Relaxed structures: P41212 SiO2(101) on R-3 Y6WO12(10-11)

2 cells of SiO2(101) on 2 of Y6WO12(10-11), with [10-1] along [10-1-2]; the film is strained by −1.1% and −1.7% in the plane and −0.2% along its normal. The learned potential PET-MAD placed the film on the substrate, for up to three pairs of terminations. DFT then relaxed up to 6 Å on each side of the interface, with the rest of the substrate held and the rest of the film rigid, and the same atoms of each slab alone.

The interface (152 O, 40 Si, 6 W and 36 Y atoms), relaxed in r2SCAN+rVV10:
234
Lattice="5.4516 6.3453 0 -7.3853 6.3453 0 0 0 51.84" pbc="T T F"
O -0.957 5.698 6.524
O -1.924 12.043 6.524
O -2.548 2.606 6.801
O -3.515 8.952 6.801
Y -2.742 6.558 6.902
Y 3.676 6.558 6.902
O -3.786 4.826 7.924
O 2.632 4.826 7.924
O -5.138 7.383 7.935
O 1.28 7.383 7.935
W -4.839 9.185 7.998
W 1.58 9.185 7.998
O 0.691 3.163 8.135
O -0.276 9.508 8.135
Y -6.251 5.489 8.346
Y 0.167 5.489 8.346
O -1.844 6.786 8.786
O 4.575 6.786 8.786
O -3.115 2.874 9.67
O -4.082 9.22 9.67
Y -0.77 2.377 9.773
Y -1.736 8.722 9.773
O -0.876 4.525 10.224
Y -2.921 5.376 10.173
Y 3.497 5.376 10.173
O -1.843 10.87 10.224
O -5.021 6.01 10.44
O 1.397 6.01 10.44
O -2.716 7.333 11.316
O 3.702 7.333 11.316
O 0.583 2.51 11.468
O -0.384 8.855 11.468
Y -4.832 7.923 11.583
Y 1.586 7.923 11.583
Y 0.579 4.65 12.046
Y -0.388 10.995 12.046
O -3.463 4.229 12.158
O 2.956 4.229 12.158
O -6.111 6.636 12.901
O 0.308 6.636 12.901
Y -0.649 1.464 13.111
Y -1.616 7.81 13.111
O -1.043 3.809 13.545
O -2.009 10.154 13.545
O -4.085 8.527 13.805
O 2.334 8.527 13.805
W -2.9 4.095 14.005
W 3.518 4.095 14.005
O -2.683 6.007 14.204
O 3.736 6.007 14.204
O -4.758 4.38 14.464
O 1.66 4.38 14.464
Y -5.152 6.725 14.899
Y 1.267 6.725 14.899
O 0.31 1.553 15.108
O -0.657 7.899 15.108
O -2.338 3.96 15.851
O -3.305 10.306 15.851
Y 0.039 3.539 15.964
Y -0.928 9.884 15.964
Y -1.908 6.523 16.435
Y 4.51 6.523 16.435
O -6.323 5.676 16.556
O 0.095 5.676 16.556
O -4.012 7.173 16.701
O 2.406 7.173 16.701
O -0.822 2.142 17.553
O -1.789 8.487 17.553
O 1.489 3.639 17.698
O 0.522 9.984 17.698
Y -2.926 2.792 17.819
Y -3.892 9.137 17.819
Y -4.873 5.776 18.29
Y 1.546 5.776 18.29
O -2.496 5.354 18.402
O 3.923 5.354 18.402
O -5.144 7.761 19.146
O 1.274 7.761 19.146
Y 0.298 2.59 19.364
Y -0.639 8.899 19.357
O -0.075 4.941 19.762
O -1.057 11.27 19.8
O -2.171 3.289 19.965
O -3.126 9.678 20.094
W 4.428 5.277 20.23
W -1.91 5.211 20.255
O -0.84 0.828 20.413
O -1.684 7.107 20.567
O 2.608 5.475 20.679
O -3.799 5.561 20.701
Y 2.248 7.906 21.14
Y -4.154 7.862 21.155
O 0.372 9.086 21.306
O 1.235 2.585 21.413
O -1.427 4.782 22.007
Y -0.097 11.081 21.978
O -2.312 11.65 22.085
Y 1.024 4.615 22.258
O 1.008 6.791 22.656
Y -0.915 7.804 22.839
Y 0.033 1.426 22.881
O -5.312 6.731 22.98
O -3.106 8.508 22.951
O -2.187 2.022 23.152
O -0.727 9.827 23.637
O 2.64 4.899 23.698
O 0.127 3.333 23.859
Y -2.763 10.453 23.949
Y -1.834 4.102 24.142
O -1.985 6.258 24.137
Y 2.325 6.8 24.433
Y -3.826 7.074 24.551
O 4.661 6.639 25.181
O -3.963 4.468 25.399
O 0.484 6.626 25.492
O -3.279 9.102 25.548
O -1.018 4.563 26.516
Si -0.271 6.043 26.74
O -4.709 7.55 26.731
Si 4.728 6.863 26.782
Si -4.319 3.912 26.861
Si -3.96 9.029 26.97
O -0.196 9.353 27.234
O -0.649 2.073 27.282
O 2.3 3.786 27.291
O -1.451 7.026 27.275
O -3.022 3.033 27.374
O 3.358 6.204 27.39
O -6.816 6.159 27.487
Si -1.469 3.426 27.621
O -4.425 5.173 27.91
Si -5.284 6.515 27.859
O 0.8 5.831 27.966
Si -1.296 8.454 28.028
Si 2.273 5.206 28.078
O -2.785 9.119 28.078
O -1.197 4.071 29.089
O -4.989 7.405 29.168
O 2.586 4.9 29.619
O -0.98 8.122 29.575
Si -1.684 3.988 30.639
O -2.438 2.571 30.68
O -6.128 5.74 30.677
Si -5.396 7.166 30.699
O 0.979 1.995 31.079
Si 3.133 4.946 31.122
O -2.713 5.168 31.079
Si -0.559 8.118 31.122
O 0.904 7.449 31.203
O -2.788 10.622 31.203
O 3.285 6.482 31.591
O -0.408 9.655 31.591
O -0.463 4.05 31.717
O -4.155 7.223 31.717
Si 2.401 7.827 31.674
Si -1.292 10.999 31.674
Si 0.846 3.208 32.135
O 2.142 4.165 32.121
Si -2.847 6.381 32.135
O -1.551 7.338 32.121
O 2.436 8.432 33.169
O -1.256 11.605 33.169
O 0.669 2.643 33.633
O -3.024 5.816 33.633
O 1.154 6.745 34.679
Si 1.901 8.172 34.666
O -2.538 9.918 34.679
Si -1.792 11.345 34.666
Si 1.263 2.769 35.128
Si -2.43 5.942 35.128
O 4.561 6.163 35.085
O 0.868 9.336 35.085
O -0.966 5.273 35.209
O -4.659 8.445 35.209
O 1.414 4.306 35.597
O -2.278 7.478 35.597
Si 0.53 5.65 35.679
O 3.119 8.219 35.723
Si -3.162 8.823 35.679
O -0.574 11.392 35.723
Si -1.024 1.032 36.14
O 0.272 1.989 36.127
Si -4.717 4.204 36.14
O -3.421 5.162 36.127
O 0.566 6.256 37.175
O -3.127 9.428 37.175
O 4.25 6.812 37.639
O 0.558 9.984 37.639
O -0.716 4.568 38.685
Si 0.031 5.995 38.672
O -4.408 7.741 38.685
Si -3.662 9.168 38.672
Si -0.607 0.593 39.134
Si -4.3 3.765 39.134
O 2.691 3.987 39.091
O -1.002 7.16 39.091
O -2.836 3.096 39.215
O -6.529 6.268 39.215
O -0.456 2.129 39.603
O -4.148 5.302 39.603
Si -1.34 3.473 39.685
O 1.249 6.042 39.728
Si -5.032 6.646 39.685
O -2.444 9.215 39.728
Si 2.557 5.197 40.146
Si -1.136 8.37 40.146
O 3.857 6.158 40.154
O 0.164 9.33 40.154
O -1.342 4.083 41.158
O -5.034 7.255 41.158
O 2.396 4.68 41.675
O -1.296 7.853 41.675
Si -1.852 4.229 42.672
Si -5.545 7.402 42.672
O 0.853 2.296 42.79
O -2.84 5.468 42.79
O -2.725 2.813 42.959
O -6.418 5.986 42.959
Si 2.815 4.863 43.216
Si -0.878 8.036 43.216
Si 2.184 7.769 43.335
Si -1.508 10.942 43.335
O 0.655 7.466 43.423
O -3.038 10.639 43.423
O 3.08 6.493 43.466
O -0.613 9.665 43.466
O -0.615 4.284 43.655
O -4.307 7.456 43.655
Si 0.51 3.183 44.181
Si -3.183 6.355 44.181
O 1.855 4.206 44.27
O -1.837 7.379 44.27
O 0.105 2.285 45.36
O -3.588 5.458 45.36

The strained slab of P41212 SiO2(101) alone (80 O and 40 Si atoms), relaxed in r2SCAN+rVV10:
120
Lattice="5.4516 6.3453 0 -7.3853 6.3453 0 0 0 33.6" pbc="T T F"
O 0.882 7.08 7.022
O -2.81 10.254 7.024
O -0.826 4.982 7.942
O -4.517 8.156 7.941
Si -0.031 6.475 8.092
Si -3.724 9.65 8.094
O 2.354 4.206 8.583
O -1.337 7.381 8.578
O -0.62 2.456 8.67
O -2.944 3.44 8.72
O -4.313 5.63 8.667
O -6.636 6.612 8.72
Si -0.678 0.899 8.777
Si -4.371 4.073 8.777
Si -1.359 3.9 8.944
Si -5.052 7.073 8.943
O 3.507 6.519 9.265
O -0.186 9.693 9.265
O 0.835 6.202 9.526
O -2.856 9.375 9.524
Si 2.236 5.449 9.555
Si -1.455 8.621 9.554
O -1.203 4.271 10.509
O -4.895 7.443 10.508
O 2.513 4.931 11.056
O -1.18 8.102 11.056
Si -1.675 4.058 12.041
Si -5.367 7.23 12.041
O -2.424 2.628 12.058
O -6.117 5.801 12.058
O 0.981 2.048 12.472
Si 3.135 4.999 12.515
O -2.711 5.221 12.472
Si -0.558 8.172 12.515
O 0.906 7.503 12.595
O -2.787 10.675 12.595
O 3.286 6.536 12.984
O -0.406 9.708 12.984
O -0.461 4.104 13.109
O -4.154 7.276 13.109
Si 2.402 7.88 13.066
Si -1.29 11.053 13.066
Si 0.848 3.261 13.527
O 2.144 4.219 13.514
Si -2.845 6.434 13.527
O -1.549 7.391 13.514
O 2.438 8.486 14.561
O -1.255 11.658 14.561
O 0.671 2.696 15.026
O -3.022 5.869 15.026
O 1.156 6.798 16.071
Si 1.903 8.225 16.059
O -2.536 9.971 16.071
Si -1.79 11.398 16.059
Si 1.265 2.822 16.52
Si -2.428 5.995 16.52
O 4.563 6.217 16.477
O 0.87 9.39 16.477
O -0.964 5.326 16.601
O -4.657 8.498 16.601
O 1.416 4.359 16.99
O -2.276 7.532 16.99
Si 0.532 5.703 17.072
O 3.121 8.272 17.115
Si -3.16 8.876 17.072
O -0.572 11.445 17.115
Si -1.023 1.085 17.533
O 0.274 2.042 17.52
Si -4.715 4.258 17.533
O -3.419 5.215 17.52
O 0.568 6.309 18.567
O -3.125 9.482 18.567
O 4.252 6.865 19.032
O 0.56 10.038 19.032
O -0.714 4.622 20.077
Si 0.033 6.049 20.065
O -4.407 7.794 20.077
Si -3.66 9.221 20.065
Si -0.605 0.646 20.526
Si -4.298 3.819 20.526
O 2.693 4.04 20.483
O -1 7.213 20.483
O -2.834 3.149 20.607
O -6.527 6.322 20.607
O -0.454 2.182 20.995
O -4.147 5.355 20.995
Si -1.338 3.527 21.078
O 1.251 6.096 21.121
Si -5.031 6.699 21.078
O -2.442 9.268 21.121
Si 2.559 5.25 21.539
O 3.858 6.211 21.546
Si -1.134 8.423 21.539
O 0.166 9.384 21.546
O -1.34 4.136 22.551
O -5.032 7.309 22.551
O 2.398 4.733 23.068
O -1.295 7.906 23.068
Si -1.851 4.282 24.065
Si -5.543 7.455 24.065
O 0.855 2.349 24.183
O -2.838 5.521 24.183
O -2.723 2.866 24.352
O -6.416 6.039 24.352
Si 2.817 4.916 24.608
Si -0.876 8.089 24.608
Si 2.186 7.822 24.727
Si -1.507 10.995 24.727
O 0.657 7.52 24.816
O -3.036 10.692 24.816
O 3.081 6.546 24.859
O -0.611 9.719 24.859
O -0.613 4.337 25.048
O -4.306 7.51 25.048
Si 0.511 3.236 25.574
Si -3.181 6.408 25.574
O 1.857 4.26 25.663
O -1.836 7.432 25.663
O 0.106 2.339 26.752
O -3.586 5.511 26.752

The interface (152 O, 40 Si, 6 W and 36 Y atoms), relaxed in r2SCAN+rVV10:
234
Lattice="5.4516 6.3453 0 -7.3853 6.3453 0 0 0 51.84" pbc="T T F"
O -3.039 7.253 6.779
O 3.379 7.253 6.779
O 0.567 2.704 6.894
O -0.4 9.049 6.894
Y -4.775 8.245 7.164
Y 1.644 8.245 7.164
O -3.413 4.144 7.643
O 3.005 4.144 7.643
Y 0.797 4.567 7.812
Y -0.17 10.912 7.812
O -6.019 6.656 8.089
O 0.4 6.656 8.089
Y -0.657 1.414 8.236
Y -1.624 7.759 8.236
O -0.98 3.817 9.005
O -1.947 10.162 9.005
O -4.101 8.564 9.327
O 2.318 8.564 9.327
W -2.797 4.142 9.432
W -3.764 10.488 9.432
O -2.63 6.002 9.608
O 3.789 6.002 9.608
O -4.756 4.468 9.879
O 1.663 4.468 9.879
Y -5.184 6.79 10.312
Y 1.234 6.79 10.312
O 0.281 1.538 10.404
O -0.686 7.883 10.404
Y 0.053 3.515 11.342
O -2.321 3.985 11.29
Y -0.914 9.86 11.342
O -3.288 10.331 11.29
Y -1.908 6.523 11.82
Y 4.51 6.523 11.82
O -6.323 5.676 11.941
O 0.095 5.676 11.941
O -4.012 7.173 12.086
O 2.406 7.173 12.086
O -0.822 2.142 12.938
O -1.789 8.487 12.938
O 1.489 3.639 13.083
O 0.522 9.984 13.083
Y -2.926 2.792 13.204
Y -3.892 9.137 13.204
Y -4.873 5.776 13.676
Y 1.546 5.776 13.676
O -2.496 5.354 13.788
O 3.923 5.354 13.788
O -5.144 7.761 14.531
O 1.274 7.761 14.531
Y 0.318 2.59 14.74
Y -0.649 8.935 14.74
O -0.076 4.934 15.175
O -1.043 11.28 15.175
O -2.151 3.307 15.435
O -3.118 9.653 15.435
W -1.934 5.22 15.634
W 4.485 5.22 15.634
O -0.749 0.787 15.834
O -1.716 7.132 15.834
O -3.792 5.506 16.094
O 2.627 5.506 16.094
Y -4.185 7.85 16.529
Y 2.234 7.85 16.529
O 1.277 2.679 16.738
O 0.31 9.024 16.738
O -1.371 5.086 17.481
O -2.338 11.431 17.481
Y -5.413 4.664 17.593
Y 1.006 4.664 17.593
Y 0.025 1.303 18.064
Y -0.942 7.648 18.064
O -5.356 6.801 18.185
O 1.062 6.801 18.185
O -2.078 1.953 18.331
O -3.045 8.298 18.331
O 0.145 3.267 19.182
O -0.822 9.612 19.182
O -3.936 4.741 19.294
O 2.454 4.76 19.337
Y -2.934 10.232 19.438
Y -1.936 3.925 19.491
Y -3.904 6.905 19.933
Y 2.509 6.888 19.913
O -1.565 6.421 20.013
O 4.915 6.582 20.067
O 2.33 8.834 20.846
O -4.187 8.91 20.794
Y 0.365 10.052 20.918
Y 1.288 3.658 21.006
O -5.505 6.021 21.369
O 0.896 5.948 21.511
O -2.139 10.783 21.627
O -1.265 4.468 21.783
W 5.406 6.299 21.903
W -0.998 6.366 21.895
O -0.683 8.255 21.862
O 0.061 1.983 22.165
O -2.876 6.764 22.333
O 3.61 6.45 22.39
Y -2.234 2.513 22.854
O -4.127 3.84 22.885
Y -3.166 9.083 22.864
O 2.166 3.674 23.136
Y -4.476 5.816 23.583
O -6.625 6.364 23.624
O -0.54 6.442 23.692
Y 1.647 5.736 23.812
O 1.914 7.763 24.137
Y 0.019 8.815 24.118
Y 0.914 2.247 24.288
O -1.894 9.599 24.324
O -4.347 7.848 24.896
O -1.047 1.688 25.024
O 0.38 4.312 25.222
O -4.498 4.507 25.319
O 3.066 5.868 26.219
Si 3.808 7.361 26.346
O -0.276 8.945 26.45
Si -3.995 8.15 26.472
Si -0.102 4.829 26.677
Si 0.289 10.47 26.699
O -0.28 6.441 26.784
O -4.028 9.726 26.829
O -2.571 7.59 26.989
O 2.641 8.289 26.983
O -0.961 11.409 27.073
O -1.446 4.167 27.264
O -5.207 7.441 27.304
Si -0.997 7.778 27.312
Si 2.727 4.747 27.395
O -0.434 0.864 27.464
O 1.149 4.508 27.657
Si -6.415 6.49 27.83
Si -2.651 3.281 27.861
O -4.046 4.103 27.882
O -0.684 8.295 28.815
O 3.247 5.241 28.855
O -2.349 2.776 29.347
O -6.165 6.097 29.372
Si 2.586 5.064 30.341
O 1.834 3.64 30.377
O -1.897 6.804 30.377
Si -1.139 8.217 30.364
Si -1.761 2.837 30.821
Si -5.454 6.009 30.821
O 1.537 6.231 30.778
O -2.156 9.404 30.778
O -0.297 2.167 30.902
O -3.99 5.34 30.902
O -1.61 4.373 31.29
O -5.302 7.546 31.29
Si 1.199 2.545 31.372
O 3.787 5.114 31.415
Si -2.494 5.717 31.372
O 0.095 8.286 31.415
Si 1.403 7.444 31.833
O 2.699 8.402 31.82
Si -2.289 10.617 31.833
O -0.993 11.574 31.82
O 1.235 3.15 32.867
O -2.458 6.323 32.867
O 1.226 6.879 33.332
O -2.466 10.052 33.332
O -0.047 1.463 34.377
Si 0.699 2.89 34.365
O -3.74 4.636 34.377
Si -2.993 6.063 34.365
O -0.333 4.054 34.784
Si 1.821 7.005 34.827
O -4.026 7.227 34.784
Si -1.872 10.178 34.827
O 3.284 6.336 34.907
O -0.409 9.508 34.907
O 1.972 8.542 35.296
O -1.721 11.714 35.296
O 1.917 2.937 35.421
O -1.775 6.11 35.421
Si 4.78 6.713 35.378
Si 1.088 9.886 35.378
Si -0.467 5.268 35.839
O 0.829 6.225 35.826
Si -4.16 8.44 35.839
O -2.863 9.397 35.826
O -0.636 0.974 36.873
O -4.328 4.146 36.873
O -0.644 4.702 37.338
O -4.336 7.875 37.338
O 3.534 5.632 38.383
Si 4.281 7.059 38.371
O -0.158 8.804 38.383
Si 0.588 10.231 38.371
Si -0.05 4.829 38.832
Si -3.742 8.001 38.832
O 3.248 8.223 38.789
O -0.444 11.396 38.789
O 1.414 4.159 38.913
O -2.279 7.332 38.913
O 0.102 6.365 39.302
O -3.591 9.538 39.302
O 0.047 0.76 39.427
O -3.645 3.933 39.427
Si 2.91 4.537 39.384
Si -0.782 7.709 39.384
Si -2.337 3.088 39.845
Si -6.03 6.26 39.845
O -1.038 4.048 39.852
O -4.73 7.221 39.852
O 2.909 5.146 40.857
O -0.784 8.319 40.857
O -2.498 2.571 41.374
O -6.191 5.743 41.374
Si 2.398 5.293 42.371
Si -1.295 8.465 42.371
O 1.41 6.532 42.489
O -2.283 9.704 42.489
O 1.525 3.876 42.658
O -2.168 7.049 42.658
Si -2.079 2.754 42.914
Si -5.772 5.926 42.914
Si 0.983 2.487 43.033
Si -2.71 5.66 43.033
O -0.547 2.184 43.122
O -4.239 5.357 43.122
O -1.815 4.383 43.165
O -5.507 7.556 43.165
O 3.635 5.347 43.354
O -0.057 8.52 43.354
Si 1.067 7.418 43.88
Si -2.626 10.591 43.88
O 2.413 8.442 43.969
O -1.28 11.615 43.969
O 0.662 6.521 45.058
O -3.031 9.694 45.058

The interface (152 O, 40 Si, 6 W and 36 Y atoms), relaxed in r2SCAN+rVV10:
234
Lattice="5.4516 6.3453 0 -7.3853 6.3453 0 0 0 51.84" pbc="T T F"
O -3.104 2.957 6.616
O -4.07 9.302 6.616
Y -1.005 2.535 6.742
Y -1.972 8.88 6.742
O -0.96 4.581 7.194
Y -3.055 5.119 7.242
Y 3.364 5.119 7.242
O -1.926 10.927 7.194
O -4.982 6.046 7.327
O 1.437 6.046 7.327
O -2.642 7.29 8.069
O 3.776 7.29 8.069
O 0.517 2.553 8.317
Y -4.852 7.969 8.322
Y 1.567 7.969 8.322
O -0.449 8.898 8.317
Y 0.474 4.734 8.848
Y -0.493 11.079 8.848
O -3.574 4.269 9.137
O 2.845 4.269 9.137
O -6.118 6.669 9.806
O 0.3 6.669 9.806
Y -0.646 1.453 10.01
Y -1.613 7.798 10.01
O -1.067 3.812 10.435
O -2.034 10.157 10.435
O -4.063 8.526 10.677
O 2.356 8.526 10.677
W -2.922 4.072 10.948
W 3.497 4.072 10.948
O -2.678 6.007 11.115
O 3.741 6.007 11.115
O -4.735 4.374 11.469
O 1.683 4.374 11.469
Y -5.152 6.725 11.809
Y 1.267 6.725 11.809
O 0.31 1.553 12.019
O -0.657 7.899 12.019
O -2.338 3.96 12.762
O -3.305 10.306 12.762
Y 0.039 3.539 12.874
Y -0.928 9.884 12.874
Y -1.908 6.523 13.345
Y 4.51 6.523 13.345
O -6.323 5.676 13.466
O 0.095 5.676 13.466
O -4.012 7.173 13.612
O 2.406 7.173 13.612
O -0.822 2.142 14.463
O -1.789 8.487 14.463
O 1.489 3.639 14.609
O 0.522 9.984 14.609
Y -2.926 2.792 14.73
Y -3.892 9.137 14.73
Y -4.873 5.776 15.201
Y 1.546 5.776 15.201
O -2.496 5.354 15.313
O 3.923 5.354 15.313
O -5.144 7.761 16.056
O 1.274 7.761 16.056
Y 0.318 2.59 16.266
Y -0.649 8.935 16.266
O -0.076 4.934 16.7
O -1.043 11.28 16.7
O -2.151 3.307 16.96
O -3.118 9.653 16.96
W -1.934 5.22 17.16
W 4.485 5.22 17.16
O -0.749 0.787 17.359
O -1.716 7.132 17.359
O -3.792 5.506 17.62
O 2.627 5.506 17.62
Y -4.185 7.85 18.054
Y 2.234 7.85 18.054
O 1.277 2.679 18.263
O 0.31 9.024 18.263
O -1.371 5.086 19.007
O -2.338 11.431 19.007
Y -5.413 4.664 19.119
Y 1.006 4.664 19.119
Y 0.006 1.284 19.585
Y -0.942 7.723 19.615
O -5.372 6.813 19.694
O 1.032 6.808 19.729
O -2.123 1.932 19.896
O -3.078 8.36 19.894
O 0.231 3.204 20.702
O -3.965 4.819 20.805
O 2.426 4.751 20.82
O -0.73 9.637 20.799
Y -1.992 3.858 20.894
Y -2.877 10.327 21.023
O 4.763 6.444 21.465
O -1.632 6.573 21.512
Y 2.416 6.896 21.525
Y -4.025 6.961 21.451
Y 1.336 3.807 22.479
O 2.201 8.933 22.489
O -4.085 8.966 22.468
Y 0.442 10.374 22.662
O -0.896 4.117 22.817
O -5.833 6.302 22.832
O 0.64 6.05 22.857
O -1.744 10.585 23.133
W -1.201 6.05 23.227
O -2.992 5.405 23.321
W 5.177 6.253 23.341
O 3.44 5.521 23.355
O -0.601 1.644 23.771
O -1.375 7.612 24.137
Y -2.191 3.159 24.293
Y -2.896 9.177 24.271
O -1.038 4.964 25.125
O 1.114 9.85 25.054
O -4.681 8.309 25.184
O -2.127 12.297 25.321
O 0.762 6.261 26.456
Si -0.631 5.46 26.595
O -2.967 9.52 26.582
Si -4.394 8.623 26.703
Si 1.002 9.778 26.653
Si 4.872 6.431 26.807
O -0.096 1.587 27.208
O 3.282 6.339 27.158
O -1.788 6.43 27.183
O 1.949 8.531 27.159
O 1.92 3.31 27.32
O -0.475 9.475 27.261
O -3.861 4.762 27.372
Si 1.818 6.938 27.47
O -0.524 4.16 27.592
O -4.174 7.368 27.708
Si -1.896 10.082 27.69
O -1.799 11.688 27.776
Si 0.475 2.929 27.922
Si -3.183 6.107 27.938
O 1.2 6.59 28.948
O -2.534 9.555 29.074
O 0.763 2.743 29.493
O -2.813 5.945 29.497
Si 1.185 7.069 30.5
O 2.465 8.036 30.537
Si -2.512 10.232 30.54
O -1.228 11.192 30.544
O 3.553 4.732 30.936
O -0.139 7.905 30.936
Si 0.961 2.158 30.979
Si -2.732 5.331 30.979
O -1.85 3.985 31.06
O -5.543 7.158 31.06
O -0.535 1.777 31.448
O -4.228 4.95 31.448
Si -1.998 2.449 31.53
Si -5.69 5.622 31.53
O 1.304 5.848 31.573
O -2.388 9.021 31.573
O 1.583 3.256 31.978
Si 2.334 4.682 31.991
O -2.11 6.429 31.978
Si -1.359 7.854 31.991
O -2.591 2.322 33.026
O -6.284 5.495 33.026
O 2.866 4.941 33.49
O -0.827 8.114 33.49
Si -2.414 2.891 34.523
O -1.116 3.844 34.535
Si -6.107 6.063 34.523
O -4.809 7.016 34.535
O -0.028 0.564 34.942
O -3.721 3.736 34.942
Si 2.831 4.335 34.984
Si -0.862 7.508 34.984
O 0.02 6.162 35.065
O -3.672 9.334 35.065
O 1.335 3.954 35.454
Si -0.128 4.626 35.536
O -2.358 7.127 35.454
Si -3.82 7.798 35.536
O 3.174 8.025 35.579
O -0.518 11.198 35.579
O 3.453 5.433 35.984
Si 4.204 6.858 35.997
O -0.24 8.605 35.984
Si 0.511 10.031 35.997
O -0.721 4.499 37.031
O -4.414 7.672 37.031
O -0.716 0.773 37.496
O -4.408 3.946 37.496
Si -0.544 5.067 38.529
O 0.754 6.02 38.541
Si -4.237 8.24 38.529
O -2.939 9.193 38.541
O 1.842 2.74 38.947
O -1.851 5.913 38.947
Si 4.701 6.512 38.99
Si 1.008 9.684 38.99
O 1.89 8.338 39.071
O -1.802 11.511 39.071
O 3.205 6.131 39.46
Si 1.743 6.802 39.542
O -0.488 9.303 39.46
Si -1.95 9.975 39.542
O -0.407 3.856 39.585
O -4.1 7.029 39.585
O -0.128 1.261 40.011
Si 0.626 2.691 40.003
O -3.821 4.434 40.011
Si -3.067 5.863 40.003
O 1.14 6.712 41.015
O -2.553 9.885 41.015
O 1.113 2.927 41.532
O -2.58 6.1 41.532
Si 0.918 7.195 42.529
Si -2.774 10.368 42.529
O 3.237 4.812 42.647
O -0.455 7.985 42.647
O 2.187 8.271 42.816
O -1.506 11.444 42.816
Si 0.995 2.486 43.072
Si -2.698 5.658 43.072
Si -1.973 2.671 43.191
Si -5.666 5.844 43.191
O -0.576 1.978 43.323
O -1.904 4.229 43.28
O -4.269 5.151 43.323
O -5.597 7.402 43.28
O 1.051 5.964 43.512
O -2.642 9.136 43.512
Si 2.309 5.018 44.038
Si -1.384 8.191 44.038
O 1.499 3.533 44.127
O -2.193 6.706 44.127
O 3.134 5.553 45.216
O -0.558 8.726 45.216
